Relaxed structures: MgIn2Po4

In MgIn2Po4, one Mg atom in 5 was replaced by Na or Cd. All runs used one cell of 35 atoms, in which the atoms and the lattice relaxed.

Na substituting for Mg in MgIn2Po4 (I-4), 1 in 5, relaxed in r2SCAN:
{"group": "I-4", "cell": {"a": 14.568, "c": 12.895}, "sites": [["In", "2b", 0, 0, 0.5], ["In", "2d", 0, 0.5, 0.75], ["In", "8g", 0.0974, 0.3029, 0.9954], ["In", "8g", 0.1044, 0.7996, 0.2507], ["Mg", "8g", 0.1029, 0.2986, 0.499], ["Na", "2a", 0, 0, 0], ["Po", "8g", 0.0348, 0.1646, 0.8524], ["Po", "8g", 0.0463, 0.6351, 0.1373], ["Po", "8g", 0.0507, 0.6663, 0.637], ["Po", "8g", 0.0625, 0.1451, 0.3617], ["Po", "8g", 0.2338, 0.76, 0.867]]}

Na substituting for Mg in MgIn2Po4 (I-4), 1 in 5, relaxed in PBEsol:
{"group": "I-4", "cell": {"a": 14.251, "c": 12.826}, "sites": [["In", "2b", 0, 0, 0.5], ["In", "2d", 0, 0.5, 0.75], ["In", "8g", 0.0962, 0.3025, 0.9957], ["In", "8g", 0.1048, 0.7992, 0.2514], ["Mg", "8g", 0.1029, 0.2987, 0.4997], ["Na", "2a", 0, 0, 0], ["Po", "8g", 0.0295, 0.1658, 0.8482], ["Po", "8g", 0.045, 0.6301, 0.141], ["Po", "8g", 0.0533, 0.6714, 0.6406], ["Po", "8g", 0.0673, 0.1436, 0.3585], ["Po", "8g", 0.2282, 0.7627, 0.8639]]}

Cd substituting for Mg in MgIn2Po4 (I-4), 1 in 5, relaxed in r2SCAN:
{"group": "I-4", "cell": {"a": 14.506, "c": 12.931}, "sites": [["Cd", "2a", 0, 0, 0], ["In", "2b", 0, 0, 0.5], ["In", "2d", 0, 0.5, 0.75], ["In", "8g", 0.0998, 0.3001, 0.9995], ["In", "8g", 0.1006, 0.8001, 0.2501], ["Mg", "8g", 0.1004, 0.3, 0.4996], ["Po", "8g", 0.0338, 0.1566, 0.861], ["Po", "8g", 0.0449, 0.6348, 0.1374], ["Po", "8g", 0.0545, 0.6655, 0.6371], ["Po", "8g", 0.0651, 0.1448, 0.3625], ["Po", "8g", 0.2342, 0.7556, 0.8633]]}

Cd substituting for Mg in MgIn2Po4 (I-4), 1 in 5, relaxed in PBEsol:
{"group": "I-4", "cell": {"a": 14.24, "c": 12.798}, "sites": [["Cd", "2a", 0, 0, 0], ["In", "2b", 0, 0, 0.5], ["In", "2d", 0, 0.5, 0.75], ["In", "8g", 0.0999, 0.3002, 0.9996], ["In", "8g", 0.1006, 0.8001, 0.2499], ["Mg", "8g", 0.1002, 0.3, 0.4996], ["Po", "8g", 0.0292, 0.1574, 0.8589], ["Po", "8g", 0.0431, 0.6298, 0.1407], ["Po", "8g", 0.0563, 0.6705, 0.6407], ["Po", "8g", 0.0699, 0.1431, 0.3592], ["Po", "8g", 0.2294, 0.7571, 0.8599]]}
